Relaxed structures from a DFT study of interstitial H near the interface of Al2SiO5 on GaN(0001)

They can include metastable forms and reference structures, such as a clean host or a free molecule. Learned potentials proposed many of the starting structures, and made any amorphous part.

A periodic cell (Al30Ga75H5N75O76Si15, charge +1), relaxed in r2SCAN:
276
Lattice="11.4785 0 0 -0.4415 11.47 0 0.5053 -0.5656 23.5528" pbc="T T T"
N 3.589 0.917 0.02
N 0.49 1.651 0.027
N 8.076 5.59 0.032
N 10.288 7.842 0.049
N 7.238 8.618 0.03
N 0.998 10.133 0.027
N 9.408 10.846 0.027
N 2.688 3.962 0.064
Ga 8.438 0.634 0.372
Ga 7.5 3.803 0.431
Ga 5.378 1.491 0.487
Ga 3.637 7.532 0.525
Ga 10.767 3.03 0.552
Ga 4.489 4.522 0.569
Ga 1.419 5.303 0.606
Ga 9.884 6.006 0.585
Ga 6.688 6.845 0.613
Ga 0.589 8.329 0.643
Ga 5.837 9.822 0.555
Ga 2.82 10.547 0.58
Ga 2.259 2.191 0.677
Ga 8.942 9.066 0.709
Ga -0.321 11.373 0.702
N 8.457 0.629 2.393
N 7.557 3.776 2.436
N 5.399 1.445 2.469
Ga 8.887 2.46 2.469
N 10.701 2.98 2.541
N 4.505 4.496 2.542
N 9.827 6.032 2.55
N 3.615 7.557 2.524
N 5.845 9.877 2.522
N 2.758 10.616 2.546
N 2.287 2.191 2.605
N 1.419 5.288 2.566
N 6.725 6.809 2.571
N 0.564 8.331 2.579
N 8.95 9.097 2.627
N -0.347 11.38 2.621
Ga 6.705 0.181 3.162
Ga 3.642 0.921 3.192
Ga 0.529 1.692 3.25
Ga 5.82 3.225 3.156
Ga 2.746 3.998 3.191
Ga 11.139 4.771 3.212
Ga 8.052 5.536 3.172
Ga 4.946 6.288 3.166
Ga 1.885 7.058 3.225
Ga 10.279 7.813 3.224
Ga 7.157 8.593 3.201
Ga 4.077 9.335 3.173
Ga 1.008 10.111 3.232
Ga 9.361 10.888 3.217
H 9.087 2.483 4.384
N 6.737 0.186 5.123
N 3.644 0.93 5.15
N 5.848 3.232 5.114
N 2.749 3.988 5.149
N 8.056 5.521 5.129
N 4.954 6.289 5.125
N 4.077 9.351 5.137
N 0.545 1.698 5.195
N 11.153 4.754 5.158
N 1.876 7.064 5.171
N 10.275 7.823 5.17
N 7.165 8.595 5.152
N 0.992 10.124 5.179
N 9.371 10.892 5.162
N 8.956 2.47 5.385
Ga 11.582 -0.091 5.841
Ga 5.403 1.455 5.782
Ga 2.33 2.207 5.816
Ga 7.569 3.778 5.817
Ga 4.513 4.512 5.773
Ga 1.446 5.279 5.8
Ga 9.826 6.035 5.785
Ga 6.713 6.804 5.768
Ga 3.651 7.567 5.796
Ga 0.563 8.341 5.829
Ga 8.934 9.091 5.797
Ga 5.832 9.862 5.789
Ga 2.762 10.617 5.822
Ga 8.481 0.632 5.852
Ga 10.776 3.001 5.883
N 5.393 1.463 7.727
N 4.51 4.51 7.724
N 1.443 5.276 7.745
N 9.839 6.035 7.725
N 6.714 6.796 7.717
N 3.654 7.562 7.74
N 8.94 9.093 7.748
N 5.833 9.87 7.74
N 11.573 -0.095 7.802
N 8.505 0.678 7.779
N 2.315 2.202 7.783
N 10.723 2.982 7.799
N 7.604 3.739 7.75
N 0.575 8.357 7.78
N 2.755 10.615 7.784
Ga 8.06 5.543 8.333
Ga 6.717 0.192 8.366
Ga 3.65 0.92 8.417
Ga 0.543 1.687 8.43
Ga 8.945 2.474 8.402
Ga 5.822 3.248 8.384
Ga 2.76 4.005 8.403
Ga 11.167 4.774 8.395
Ga 4.952 6.281 8.407
Ga 1.9 7.059 8.398
Ga 10.283 7.823 8.373
Ga 7.161 8.58 8.367
Ga 4.077 9.326 8.431
Ga 0.999 10.135 8.48
Ga 9.362 10.858 8.453
N 6.715 0.225 10.282
N 5.818 3.265 10.324
N 11.175 4.761 10.335
N 8.082 5.552 10.252
N 1.904 7.053 10.329
N 10.313 7.814 10.309
N 7.149 8.568 10.303
N 3.645 0.914 10.384
N 0.512 1.688 10.383
N 8.954 2.49 10.354
N 2.748 4.006 10.37
N 4.946 6.259 10.364
N 4.076 9.298 10.382
N 9.318 10.851 10.426
N 0.986 10.169 10.492
Ga 2.298 2.205 10.902
Ga 7.603 3.797 10.869
Ga 9.837 6.045 10.88
Ga 6.722 6.78 10.907
Ga 5.849 9.879 10.906
Ga 8.445 0.709 10.979
Ga 5.407 1.464 10.952
Ga 10.706 3.007 10.998
Ga 1.443 5.303 10.981
Ga 0.589 8.321 10.954
Ga 8.912 9.012 11.023
Ga 11.496 -0.069 11.073
Ga 4.506 4.51 11.061
Ga 3.647 7.523 11.123
Ga 2.822 10.59 11.122
H 9.008 8.63 12.498
O 6.024 10.337 12.614
O 7.577 3.832 12.715
O 9.796 5.678 12.722
O 6.842 6.407 12.692
O 8.355 1.082 12.844
O 5.46 1.814 12.808
O 2.243 2.09 12.761
O 0.966 8.185 12.761
O 11.097 0.372 12.921
O 11.108 3.16 12.899
O 4.167 4.163 12.927
O 1.192 5.456 12.879
O 3.577 7.076 12.901
O 3.313 10.444 12.887
Al 7.118 2.259 13.416
Al 0.624 1.782 13.529
Al 11.145 4.835 13.508
Al 8.194 5.428 13.527
Al 3.873 2.24 13.614
Al 2.164 6.657 13.806
Al 9.514 0.183 13.899
O 8.15 10.093 14.027
Si 6.461 10.079 14.105
Si 0.558 8.826 14.19
Al 6.354 7.046 14.297
O 1.335 10.215 14.445
Si 2.876 10.799 14.382
Si 4.285 4.765 14.462
O 10.5 8.881 14.484
O 8.131 7.032 14.634
O 5.949 8.655 14.644
O 3.47 0.896 14.66
O 8.768 4.471 14.897
O 5.567 5.6 14.863
Al 8.842 8.63 14.863
O 7.123 2.406 15.085
O 4.097 3.25 15.147
O 2.953 5.509 15.113
O 1.17 7.55 15.09
O 6.481 -0.27 15.158
O 0.797 1.749 15.202
O 11.198 5.257 15.283
O 9.743 0.765 15.475
O 3.556 10.275 15.843
Si 9.77 4.767 16.052
Al 0.103 6.77 16.435
O 8.635 9.228 16.437
Al 5.612 -0.376 16.642
Al 1.07 0.854 16.59
Si 6.685 2.445 16.576
O 5.323 1.522 16.848
Al 3.655 2.393 16.752
O 10.111 3.396 16.912
O 0.757 10.603 16.885
Al 9.505 1.381 17.017
O 1.75 3.53 17.011
Al 2.771 5.046 16.977
O 9.695 6.126 16.973
O 6.618 3.897 17.226
O 2.698 0.992 17.312
O 1.458 6.191 17.428
O 11.156 8.165 17.399
Al 2.652 10.647 17.388
O 7.789 1.616 17.526
O 4.01 3.884 17.749
O 3.888 6.611 17.691
O 6.707 6.792 17.728
Al 11.713 3.261 17.766
Si 8.141 9.704 17.841
O 6.527 10.128 17.753
O 11.307 1.404 17.909
Si 0.387 9.438 17.971
O 9.356 -0.274 18.246
Al 8.427 6.747 18.227
O 2.022 9.069 18.192
O 4.206 10.812 18.209
Al 2.411 7.339 18.441
Si 5.316 6.898 18.516
Al 5.562 4.083 18.588
O 8.427 8.451 18.844
Al 5.428 10.057 19.201
O 11.237 10.197 19.217
Al 10.741 0.148 19.258
O 11.322 4.094 19.262
O 8.812 5.314 19.279
O 4.955 8.298 19.282
Al 7.541 1.714 19.368
O 9.159 2.538 19.467
O 5.388 5.583 19.546
O 6.207 2.812 19.635
Si 9.728 4.091 19.691
O 7.073 0.08 19.947
O 2.067 6.969 20.045
O 10.674 0.893 20.921
O 5.338 10.018 21.066
O 1.765 -0.381 21.278
O 1.41 2.559 21.273
O 10.072 3.814 21.324
O 2.322 4.724 21.275
O 9.383 7.306 21.293
O 6.357 7.49 21.337
O 8.036 9.87 21.334
O 7.656 1.951 21.356
O 4.588 2.596 21.381
O 0.265 6.024 21.438
O 0.227 8.652 21.444
O 2.93 9.024 21.357
Si 6.736 10.801 21.45
Al 9.424 2.132 21.536
Si 6.218 2.918 21.476
Al 0.452 4.236 21.466
O 6.692 4.458 21.496
Al 5.676 5.865 21.486
Si 2.428 6.351 21.478
O 4.059 6.665 21.494
Al 4.611 8.422 21.501
Al 0.847 0.978 21.723
Al 7.928 8.148 21.672
Al 3.037 3.202 21.765
Si 10.872 7.316 21.84
Si 1.525 9.583 21.8
H 4.043 0.355 22.552
H 8.562 5.075 22.565
H 9.961 10.17 22.565
N 7.154 -0.351 23.225
N 6.274 2.684 23.388
N 2.316 6.52 23.354
N 9.453 1.928 23.483
N 11.703 4.188 23.457
N 5.477 5.714 23.521
N 4.628 8.731 23.48

A periodic cell (Al30Ga75H5N75O76Si15, charge +1), relaxed in r2SCAN:
276
Lattice="11.4785 0 0 -0.4415 11.47 0 0.5053 -0.5656 23.5528" pbc="T T T"
N 2.699 3.991 0.037
N 10.279 7.854 0.048
N 7.228 8.602 0.029
N 1.012 10.099 0.017
N 9.352 10.859 0.032
N 8.061 5.554 0.072
N 0.459 1.668 0.155
Ga 8.445 0.721 0.489
Ga 5.397 1.486 0.493
Ga 7.54 3.741 0.539
Ga 3.632 7.531 0.519
Ga 2.342 2.213 0.589
Ga 10.602 3.087 0.551
Ga 4.507 4.529 0.572
Ga 1.404 5.295 0.603
Ga 9.862 6.021 0.591
Ga 6.685 6.829 0.617
Ga 0.587 8.304 0.648
Ga 5.84 9.825 0.551
Ga 2.825 10.54 0.579
Ga -0.356 11.275 0.622
Ga 8.919 9.069 0.714
N 8.468 0.685 2.472
N 5.385 1.44 2.475
Ga 0.485 1.717 2.52
N 2.311 2.197 2.546
N 10.628 3.03 2.521
N 7.582 3.739 2.507
N 4.495 4.495 2.544
N 3.608 7.558 2.522
N 5.84 9.876 2.52
N 2.749 10.616 2.543
N 1.418 5.287 2.561
N 9.819 6.042 2.554
N 6.715 6.808 2.574
N 0.557 8.33 2.582
N 8.941 9.101 2.631
N -0.365 11.342 2.572
Ga 6.706 0.179 3.166
Ga 3.638 0.913 3.195
Ga 8.881 2.463 3.17
Ga 5.819 3.227 3.16
Ga 2.739 4.001 3.193
Ga 11.138 4.785 3.209
Ga 8.038 5.525 3.175
Ga 4.939 6.287 3.167
Ga 1.882 7.056 3.227
Ga 10.268 7.816 3.228
Ga 7.148 8.589 3.202
Ga 4.075 9.333 3.173
Ga 1.005 10.108 3.233
Ga 9.336 10.894 3.227
H 0.684 1.529 4.431
N 6.725 0.175 5.127
N 8.929 2.454 5.122
N 5.832 3.224 5.119
N 11.145 4.747 5.15
N 8.049 5.517 5.133
N 4.945 6.285 5.125
N 4.067 9.347 5.138
N 3.628 0.927 5.153
N 2.742 3.974 5.15
N 1.869 7.048 5.172
N 10.268 7.822 5.174
N 7.154 8.587 5.153
N 0.984 10.114 5.181
N 9.372 10.882 5.171
N 0.56 1.665 5.424
Ga 8.485 0.681 5.802
Ga 5.401 1.447 5.78
Ga 10.66 2.996 5.813
Ga 7.595 3.733 5.768
Ga 4.515 4.509 5.774
Ga 1.433 5.261 5.803
Ga 9.815 6.032 5.78
Ga 6.707 6.792 5.768
Ga 3.643 7.561 5.798
Ga 0.559 8.324 5.831
Ga 8.918 9.085 5.801
Ga 5.827 9.859 5.791
Ga 2.755 10.611 5.83
Ga 2.381 2.22 5.89
Ga 11.116 11.299 5.913
N 8.504 0.678 7.748
N 5.383 1.454 7.726
N 7.604 3.723 7.718
N 4.504 4.504 7.725
N 1.438 5.263 7.746
N 9.835 6.029 7.719
N 6.707 6.787 7.715
N 3.646 7.555 7.742
N 5.827 9.861 7.742
N 11.564 -0.12 7.847
N 2.321 2.2 7.829
N 10.698 2.969 7.75
N 0.571 8.349 7.782
N 8.932 9.085 7.751
N 2.747 10.608 7.791
Ga 6.719 0.188 8.349
Ga 8.054 5.526 8.314
Ga 3.654 0.907 8.44
Ga 0.525 1.687 8.422
Ga 8.935 2.465 8.391
Ga 5.824 3.241 8.369
Ga 2.761 4.009 8.423
Ga 11.155 4.754 8.376
Ga 4.948 6.274 8.406
Ga 1.892 7.048 8.4
Ga 10.277 7.815 8.374
Ga 7.154 8.569 8.366
Ga 4.072 9.318 8.434
Ga 1 10.119 8.506
Ga 9.339 10.85 8.459
N 8.077 5.541 10.238
N 6.714 0.22 10.268
N 8.95 2.481 10.346
N 5.816 3.259 10.315
N 11.17 4.748 10.321
N 1.899 7.045 10.331
N 10.31 7.806 10.31
N 7.145 8.559 10.302
N 3.645 0.904 10.4
N 0.505 1.685 10.377
N 2.745 4.002 10.382
N 4.942 6.252 10.362
N 4.072 9.29 10.386
N 9.308 10.844 10.432
N 0.986 10.16 10.51
Ga 5.411 1.459 10.95
Ga 2.292 2.198 10.901
Ga 7.6 3.79 10.862
Ga 9.832 6.033 10.867
Ga 6.72 6.77 10.898
Ga 5.848 9.875 10.899
Ga 8.438 0.704 10.979
Ga 10.699 3 10.997
Ga 1.434 5.295 10.981
Ga 0.585 8.31 10.961
Ga 8.906 9.002 11.025
Ga 11.49 -0.073 11.07
Ga 4.507 4.504 11.061
Ga 3.644 7.514 11.123
Ga 2.823 10.58 11.138
H 9 8.612 12.499
O 6.036 10.352 12.602
O 7.578 3.83 12.71
O 9.794 5.673 12.711
O 6.841 6.401 12.684
O 8.358 1.084 12.841
O 5.464 1.814 12.806
O 2.242 2.086 12.76
O 0.977 8.178 12.767
O 11.099 0.372 12.92
O 11.104 3.157 12.898
O 4.167 4.159 12.927
O 1.185 5.453 12.877
O 3.577 7.064 12.9
O 3.326 10.432 12.899
Al 7.121 2.259 13.415
Al 0.623 1.781 13.531
Al 11.138 4.833 13.509
Al 8.194 5.427 13.521
Al 3.874 2.239 13.61
Al 2.158 6.656 13.803
Al 9.516 0.185 13.895
O 8.154 10.094 14.019
Si 6.465 10.083 14.094
Si 0.565 8.826 14.193
Al 6.352 7.047 14.286
Si 2.883 10.798 14.39
Si 4.283 4.766 14.459
O 10.505 8.877 14.48
O 1.342 10.213 14.45
O 8.128 7.032 14.625
O 5.947 8.657 14.623
O 3.474 0.897 14.661
O 8.776 4.477 14.893
O 5.564 5.603 14.86
Al 8.844 8.628 14.851
O 7.139 2.408 15.084
O 4.103 3.249 15.143
O 2.949 5.505 15.112
O 1.175 7.552 15.095
O 6.488 -0.27 15.151
O 0.801 1.756 15.204
O 11.2 5.266 15.282
O 9.744 0.767 15.47
O 3.567 10.282 15.851
Si 9.773 4.777 16.053
Al 0.102 6.782 16.437
O 8.637 9.224 16.427
Al 5.63 -0.378 16.642
Al 1.089 0.884 16.602
Si 6.705 2.45 16.576
Al 3.69 2.393 16.747
O 5.344 1.524 16.844
O 10.106 3.416 16.927
O 0.771 10.629 16.891
Al 9.511 1.352 17.023
O 1.733 3.543 17.026
Al 2.761 5.046 16.974
O 9.699 6.144 16.967
O 6.63 3.903 17.223
O 2.719 1.011 17.319
O 1.456 6.202 17.431
O 11.166 8.187 17.397
Al 2.67 10.663 17.395
O 7.8 1.618 17.533
O 4.015 3.894 17.735
O 3.89 6.629 17.694
O 6.705 6.806 17.727
O 6.539 10.134 17.746
Al 11.7 3.277 17.781
Si 8.152 9.706 17.832
O 11.308 1.417 17.917
Si 0.403 9.458 17.97
O 9.383 -0.276 18.233
Al 8.426 6.759 18.219
O 2.036 9.084 18.187
O 4.226 10.824 18.215
Al 2.412 7.351 18.437
Si 5.317 6.914 18.519
Al 5.566 4.095 18.581
O 8.438 8.46 18.84
Al 5.453 10.076 19.212
O 11.269 10.214 19.227
Al 10.757 0.155 19.267
O 11.314 4.097 19.286
O 8.804 5.326 19.268
O 4.967 8.316 19.292
Al 7.517 1.718 19.373
O 9.137 2.55 19.494
O 5.385 5.593 19.543
O 6.182 2.814 19.627
Si 9.713 4.107 19.699
O 7.104 0.061 19.94
O 2.062 6.998 20.045
O 10.664 0.905 20.925
O 5.357 10.032 21.083
O 2.312 4.722 21.236
O 7.615 1.933 21.345
O 1.392 2.556 21.333
O 10.048 3.839 21.331
O 9.384 7.299 21.289
O 6.352 7.489 21.334
O 2.941 9.08 21.323
O 8.048 9.859 21.344
O 1.721 -0.356 21.362
O 4.585 2.574 21.398
O 0.283 6.039 21.445
O 0.227 8.658 21.437
Al 9.387 2.145 21.507
Si 6.211 2.915 21.496
Al 0.431 4.242 21.469
O 6.674 4.457 21.495
Al 5.664 5.869 21.487
Si 2.409 6.347 21.467
O 4.043 6.675 21.489
Al 4.61 8.434 21.487
Si 6.761 10.807 21.47
Al 3.036 3.215 21.744
Al 7.926 8.137 21.675
Al 0.794 0.996 21.8
Si 10.871 7.324 21.84
Si 1.526 9.585 21.792
H 4.095 0.314 22.515
H 8.532 4.997 22.604
H 9.813 10.204 22.567
N 7.181 -0.349 23.253
N 2.312 6.508 23.349
N 9.425 1.929 23.402
N 6.291 2.686 23.414
N 4.117 0.332 23.536
N 11.683 4.203 23.456
N 5.472 5.718 23.518
N 4.626 8.73 23.474

A periodic cell (Al30Ga75H5N75O76Si15, charge +1), relaxed in r2SCAN:
276
Lattice="11.4785 0 0 -0.4415 11.47 0 0.5053 -0.5656 23.5528" pbc="T T T"
N 3.584 0.92 0.025
N 7.231 8.601 0.025
N 0.997 10.128 0.032
N 0.467 1.661 0.056
N 2.695 3.959 0.079
N 8.073 5.55 0.073
N 10.287 7.836 0.052
N 9.379 10.866 0.075
Ga 8.447 0.726 0.467
Ga 5.379 1.494 0.487
Ga 7.567 3.731 0.538
Ga 3.637 7.529 0.52
Ga 5.845 9.83 0.542
Ga 10.683 3 0.637
Ga 4.505 4.513 0.571
Ga 1.415 5.29 0.617
Ga 9.878 5.994 0.594
Ga 6.692 6.822 0.607
Ga 0.589 8.324 0.642
Ga 2.821 10.548 0.575
Ga 2.243 2.19 0.678
Ga 8.932 9.059 0.682
Ga -0.322 11.374 0.694
N 8.456 0.686 2.461
N 5.39 1.445 2.475
N 7.595 3.738 2.513
N 4.506 4.495 2.548
N 3.615 7.557 2.526
N 5.845 9.877 2.519
N 2.756 10.614 2.548
N 2.288 2.186 2.61
N 10.686 2.968 2.594
N 1.425 5.288 2.575
N 9.828 6.03 2.561
N 6.721 6.805 2.574
N 0.565 8.327 2.582
N 8.94 9.066 2.613
N -0.353 11.366 2.626
Ga 9.323 10.86 3.081
Ga 6.7 0.185 3.152
Ga 3.641 0.92 3.187
Ga 0.531 1.693 3.233
Ga 8.901 2.468 3.16
Ga 5.828 3.228 3.154
Ga 2.749 3.995 3.185
Ga 11.144 4.759 3.205
Ga 8.046 5.524 3.167
Ga 4.943 6.285 3.159
Ga 1.888 7.053 3.222
Ga 10.284 7.801 3.207
Ga 7.145 8.586 3.181
Ga 4.078 9.333 3.162
Ga 1.007 10.106 3.219
H 10.194 0.477 4.855
N 6.684 0.184 5.123
N 8.917 2.458 5.131
N 5.834 3.235 5.119
N 2.745 3.989 5.148
N 8.054 5.537 5.131
N 4.957 6.297 5.124
N 7.182 8.624 5.144
N 4.085 9.341 5.133
N 9.374 11.021 5.11
N 3.619 0.929 5.152
N 0.527 1.672 5.2
N 11.145 4.756 5.157
N 1.875 7.053 5.172
N 10.282 7.848 5.164
N 1.023 10.097 5.178
Ga 8.361 0.743 5.847
Ga 5.366 1.471 5.78
Ga 2.316 2.22 5.812
Ga 10.684 2.983 5.801
Ga 7.593 3.754 5.763
Ga 4.513 4.517 5.769
Ga 1.436 5.267 5.796
Ga 9.823 6.034 5.773
Ga 6.713 6.806 5.762
Ga 3.648 7.562 5.795
Ga 0.579 8.325 5.834
Ga 8.93 9.041 5.81
Ga 5.825 9.867 5.791
Ga 2.793 10.61 5.823
Ga 0.268 -0.11 5.931
N 5.379 1.469 7.726
N 10.695 2.981 7.744
N 7.602 3.741 7.716
N 4.505 4.518 7.721
N 1.437 5.276 7.742
N 9.835 6.05 7.713
N 6.711 6.811 7.71
N 3.648 7.566 7.74
N 8.942 9.119 7.729
N 5.828 9.875 7.74
N 11.584 -0.096 7.834
N 8.487 0.695 7.76
N 2.304 2.208 7.78
N 0.576 8.362 7.782
N 2.753 10.617 7.787
Ga 8.054 5.543 8.31
Ga 6.699 0.2 8.366
Ga 3.64 0.926 8.421
Ga 0.529 1.718 8.421
Ga 8.934 2.491 8.392
Ga 5.821 3.257 8.367
Ga 2.757 4.012 8.4
Ga 11.155 4.769 8.367
Ga 4.949 6.286 8.403
Ga 1.896 7.055 8.399
Ga 10.286 7.828 8.371
Ga 7.154 8.589 8.364
Ga 4.074 9.325 8.435
Ga 9.349 10.883 8.441
Ga 1.013 10.126 8.513
N 8.075 5.554 10.233
N 6.708 0.231 10.278
N 8.947 2.496 10.343
N 5.813 3.271 10.311
N 11.167 4.76 10.313
N 1.897 7.056 10.328
N 10.306 7.821 10.3
N 7.151 8.576 10.297
N 3.637 0.917 10.387
N 0.502 1.699 10.371
N 2.743 4.01 10.366
N 4.941 6.265 10.359
N 4.073 9.3 10.383
N 9.311 10.865 10.406
N 0.983 10.171 10.507
Ga 5.401 1.473 10.948
Ga 2.29 2.212 10.9
Ga 7.594 3.803 10.86
Ga 9.83 6.045 10.862
Ga 6.719 6.784 10.894
Ga 5.846 9.884 10.907
Ga 8.436 0.719 10.976
Ga 10.696 3.014 10.995
Ga 1.433 5.303 10.975
Ga 0.582 8.32 10.961
Ga 8.911 9.024 11.015
Ga 11.488 -0.059 11.066
Ga 4.502 4.515 11.057
Ga 3.641 7.525 11.123
Ga 2.823 10.593 11.134
H 9.03 8.671 12.493
O 6.03 10.351 12.609
O 7.569 3.838 12.705
O 9.791 5.683 12.703
O 6.84 6.416 12.677
O 8.351 1.089 12.839
O 5.456 1.82 12.802
O 2.233 2.095 12.756
O 0.955 8.179 12.763
O 11.087 0.376 12.91
O 11.099 3.163 12.891
O 4.16 4.165 12.92
O 1.183 5.455 12.872
O 3.568 7.074 12.896
O 3.32 10.423 12.892
Al 7.113 2.267 13.416
Al 0.615 1.784 13.526
Al 11.133 4.838 13.504
Al 8.19 5.437 13.515
Al 3.866 2.24 13.613
Al 2.157 6.654 13.806
Al 9.505 0.183 13.897
O 8.142 10.093 14.028
Si 6.453 10.083 14.104
Si 0.551 8.824 14.193
Al 6.348 7.049 14.287
O 1.331 10.213 14.437
Si 2.875 10.792 14.384
Si 4.281 4.764 14.456
O 10.492 8.882 14.485
O 3.462 0.89 14.644
O 8.124 7.036 14.622
O 5.934 8.656 14.628
O 5.568 5.597 14.847
O 8.774 4.475 14.873
Al 8.835 8.632 14.867
O 7.116 2.412 15.085
O 4.089 3.251 15.142
O 2.954 5.515 15.108
O 1.162 7.548 15.091
O 6.473 -0.27 15.159
O 0.789 1.74 15.198
O 11.198 5.255 15.278
O 9.734 0.76 15.472
O 3.552 10.276 15.846
Si 9.765 4.762 16.041
Al 0.098 6.763 16.441
O 8.626 9.223 16.44
Al 1.062 0.836 16.581
Si 6.676 2.447 16.578
Al 5.611 -0.367 16.65
O 5.309 1.53 16.844
Al 3.631 2.408 16.76
O 10.107 3.38 16.877
O 0.755 10.587 16.877
Al 9.496 1.376 17.017
O 1.77 3.521 16.986
Al 2.779 5.053 16.977
O 9.688 6.122 16.961
O 6.616 3.902 17.223
O 2.689 0.986 17.305
O 1.46 6.189 17.427
O 11.153 8.157 17.408
Al 2.653 10.645 17.394
O 7.778 1.613 17.526
Al 11.716 3.252 17.726
O 3.889 6.621 17.694
O 6.705 6.797 17.731
O 4.013 3.896 17.751
Si 8.139 9.706 17.845
O 6.526 10.134 17.756
O 11.306 1.398 17.892
Si 0.387 9.432 17.974
O 9.36 -0.275 18.24
Al 8.426 6.746 18.229
O 2.022 9.066 18.196
O 4.207 10.817 18.215
Al 2.409 7.337 18.448
Si 5.316 6.908 18.523
Al 5.567 4.09 18.593
O 8.427 8.452 18.848
O 11.317 4.103 19.195
Al 5.436 10.072 19.215
O 11.241 10.199 19.216
Al 10.746 0.152 19.255
O 8.817 5.316 19.274
O 4.956 8.31 19.289
Al 7.535 1.723 19.378
O 9.157 2.545 19.456
O 6.199 2.818 19.637
O 5.384 5.591 19.55
Si 9.747 4.095 19.67
O 7.086 0.076 19.953
O 2.066 6.964 20.052
O 10.677 0.899 20.908
O 5.35 10.026 21.082
O 1.745 -0.374 21.301
O 7.656 1.955 21.346
O 1.415 2.56 21.297
O 10.102 3.818 21.301
O 2.33 4.718 21.296
O 9.389 7.297 21.294
O 6.355 7.49 21.333
O 8.044 9.864 21.345
O 4.609 2.597 21.414
O 0.233 8.642 21.446
O 2.932 9.043 21.354
Al 9.428 2.14 21.528
Si 6.238 2.925 21.502
Al 0.457 4.223 21.538
O 6.699 4.468 21.5
Al 5.672 5.867 21.489
O 0.282 6.014 21.461
Si 2.423 6.345 21.486
O 4.053 6.672 21.501
Al 4.611 8.43 21.501
Si 6.753 10.807 21.469
Al 0.828 0.987 21.75
Al 7.93 8.14 21.665
Al 3.049 3.196 21.781
Si 10.877 7.307 21.843
Si 1.522 9.586 21.803
H 4.04 0.357 22.556
H 8.541 4.995 22.605
H 9.89 10.225 22.608
N 7.172 -0.344 23.249
N 9.463 1.932 23.428
N 6.312 2.688 23.418
N 2.315 6.513 23.364
N 11.693 4.16 23.501
N 5.474 5.71 23.524
N 4.629 8.732 23.484
